Relaxed structures from a DFT study of the bcc Mo(110) / 4 atomic planes of hcp Re(0001) / bcc Mo(110) junction

They can include metastable forms and reference structures, such as a clean host or a free molecule. Learned potentials proposed many of the starting structures, and made any amorphous part.

One of the parted halves (Mo70Re60), relaxed in r2SCAN with the first 28 atoms held:
130
Lattice="8.2156 0 0 1.4703 11.9848 0 0 0 43" pbc="T T F"
Mo 1.52 0.428 6.5
Mo 4.559 1.284 6.5
Mo 7.598 2.14 6.5
Mo 2.421 2.996 6.5
Mo 5.461 3.852 6.5
Mo 8.5 4.708 6.5
Mo 3.323 5.564 6.5
Mo 6.363 6.42 6.5
Mo 1.186 7.277 6.5
Mo 4.225 8.133 6.5
Mo 7.264 8.989 6.5
Mo 2.088 9.845 6.5
Mo 5.127 10.701 6.5
Mo 8.166 11.557 6.5
Mo 0 0 8.726
Mo 3.039 0.856 8.726
Mo 6.078 1.712 8.726
Mo 0.902 2.568 8.726
Mo 3.941 3.424 8.726
Mo 6.98 4.28 8.726
Mo 1.804 5.136 8.726
Mo 4.843 5.992 8.726
Mo 7.882 6.848 8.726
Mo 2.706 7.705 8.726
Mo 5.745 8.561 8.726
Mo 8.784 9.417 8.726
Mo 3.608 10.273 8.726
Mo 6.647 11.129 8.726
Mo 6.353 6.413 10.95
Mo 7.263 8.988 10.94
Mo 2.088 9.852 10.945
Mo 1.527 0.438 10.957
Mo 4.567 1.288 10.968
Mo 7.601 2.146 10.964
Mo 2.42 2.995 10.963
Mo 5.455 3.846 10.962
Mo 8.49 4.707 10.967
Mo 3.315 5.554 10.959
Mo 1.179 7.275 10.95
Mo 4.223 8.126 10.95
Mo 5.131 10.704 10.955
Mo 8.173 11.565 10.953
Mo 2.687 7.712 13.143
Mo 3.628 10.268 13.149
Mo 0.036 0.012 13.18
Mo 3.068 0.857 13.191
Mo 6.111 1.711 13.209
Mo 0.914 2.575 13.204
Mo 3.927 3.418 13.207
Mo 6.954 4.274 13.205
Mo 1.779 5.139 13.183
Mo 4.81 5.98 13.185
Mo 7.85 6.867 13.162
Mo 5.739 8.552 13.162
Mo 8.791 9.431 13.16
Mo 6.684 11.115 13.163
Mo 1.641 0.364 15.398
Mo 4.623 1.137 15.412
Mo 7.82 2.208 15.442
Mo 5.288 3.777 15.434
Mo 8.372 4.834 15.402
Mo 3.219 5.631 15.393
Mo 6.223 6.419 15.406
Mo 1.079 7.326 15.366
Mo 4.185 8.137 15.396
Mo 7.267 8.997 15.41
Mo 2.105 9.82 15.362
Mo 5.175 10.633 15.404
Mo 8.324 11.57 15.406
Mo 2.441 3.004 15.49
Re 4.65 6.623 17.728
Re 7.473 6.705 17.679
Re 5.941 9.016 17.72
Re 8.757 9.116 17.71
Re 7.224 11.438 17.713
Re 1.824 11.506 17.732
Re 1.748 1.847 17.796
Re 7.119 1.819 17.845
Re 4.478 2.003 17.802
Re 0.57 4.161 17.811
Re 3.269 4.299 17.777
Re 6.109 4.349 17.777
Re 1.938 6.634 17.762
Re 3.254 9.103 17.755
Re 4.573 11.537 17.793
Re 1.759 0.285 19.939
Re 4.532 0.322 19.926
Re 7.245 0.257 19.925
Re 3.133 2.687 19.946
Re 1.858 5.104 19.946
Re 4.593 5.086 19.917
Re 7.345 5.097 19.933
Re 3.267 7.502 19.901
Re 5.996 7.471 19.879
Re 8.726 7.48 19.889
Re 1.874 9.87 19.891
Re 4.633 9.902 19.91
Re 7.353 9.865 19.876
Re 0.396 2.677 19.967
Re 5.904 2.715 19.974
Re 7.293 1.87 22.247
Re 8.691 4.273 22.243
Re 1.862 6.677 22.226
Re 4.603 6.669 22.237
Re 7.34 6.668 22.237
Re 3.244 9.07 22.218
Re 5.986 9.062 22.226
Re 8.724 9.066 22.217
Re 1.894 11.464 22.242
Re 4.635 11.459 22.229
Re 7.37 11.454 22.244
Re 1.818 1.876 22.258
Re 4.553 1.87 22.255
Re 3.215 4.276 22.261
Re 5.954 4.272 22.256
Re 1.8 0.274 24.336
Re 4.538 0.276 24.335
Re 7.275 0.273 24.337
Re 0.45 2.68 24.34
Re 5.927 2.679 24.343
Re 1.845 5.088 24.334
Re 4.583 5.081 24.344
Re 7.322 5.084 24.335
Re 3.238 7.479 24.32
Re 5.974 7.473 24.326
Re 8.713 7.479 24.318
Re 1.882 9.864 24.319
Re 4.623 9.867 24.319
Re 7.358 9.862 24.321
Re 3.187 2.679 24.351

One of the parted halves (Mo70), relaxed in r2SCAN with the first 28 atoms held:
70
Lattice="8.2156 0 0 1.4703 11.9848 0 0 0 43" pbc="T T F"
Mo 1.903 0.193 33.421
Mo 4.942 1.05 33.421
Mo 7.981 1.906 33.421
Mo 2.805 2.762 33.421
Mo 5.844 3.618 33.421
Mo 0.667 4.474 33.421
Mo 3.707 5.33 33.421
Mo 6.746 6.186 33.421
Mo 1.569 7.042 33.421
Mo 4.609 7.898 33.421
Mo 7.648 8.754 33.421
Mo 2.471 9.61 33.421
Mo 5.51 10.466 33.421
Mo 8.55 11.322 33.421
Mo 3.422 0.622 35.648
Mo 6.462 1.478 35.648
Mo 1.285 2.334 35.648
Mo 4.324 3.19 35.648
Mo 7.363 4.046 35.648
Mo 2.187 4.902 35.648
Mo 5.226 5.758 35.648
Mo 8.265 6.614 35.648
Mo 3.089 7.47 35.648
Mo 6.128 8.326 35.648
Mo 9.167 9.182 35.648
Mo 3.991 10.038 35.648
Mo 7.03 10.894 35.648
Mo 1.854 11.75 35.648
Mo 3.422 0.622 26.838
Mo 6.462 1.477 26.839
Mo 1.285 2.334 26.838
Mo 4.325 3.19 26.838
Mo 7.363 4.047 26.838
Mo 2.188 4.902 26.838
Mo 5.226 5.759 26.838
Mo 8.266 6.614 26.839
Mo 3.088 7.47 26.839
Mo 6.128 8.326 26.839
Mo 9.166 9.183 26.838
Mo 3.991 10.038 26.838
Mo 7.029 10.894 26.838
Mo 1.854 11.75 26.838
Mo 1.903 0.194 28.951
Mo 4.942 1.05 28.951
Mo 7.981 1.906 28.951
Mo 2.805 2.762 28.951
Mo 5.844 3.618 28.951
Mo 0.668 4.474 28.951
Mo 3.707 5.33 28.951
Mo 6.746 6.186 28.951
Mo 1.569 7.042 28.951
Mo 4.609 7.898 28.951
Mo 7.648 8.754 28.951
Mo 2.471 9.611 28.951
Mo 5.51 10.467 28.951
Mo 8.55 11.322 28.951
Mo 3.422 0.621 31.193
Mo 6.461 1.478 31.193
Mo 1.285 2.333 31.193
Mo 4.324 3.19 31.193
Mo 7.363 4.046 31.193
Mo 2.186 4.902 31.193
Mo 5.226 5.758 31.193
Mo 8.265 6.614 31.193
Mo 3.089 7.47 31.193
Mo 6.128 8.326 31.193
Mo 9.167 9.182 31.193
Mo 3.991 10.038 31.193
Mo 7.03 10.894 31.193
Mo 1.853 11.751 31.193
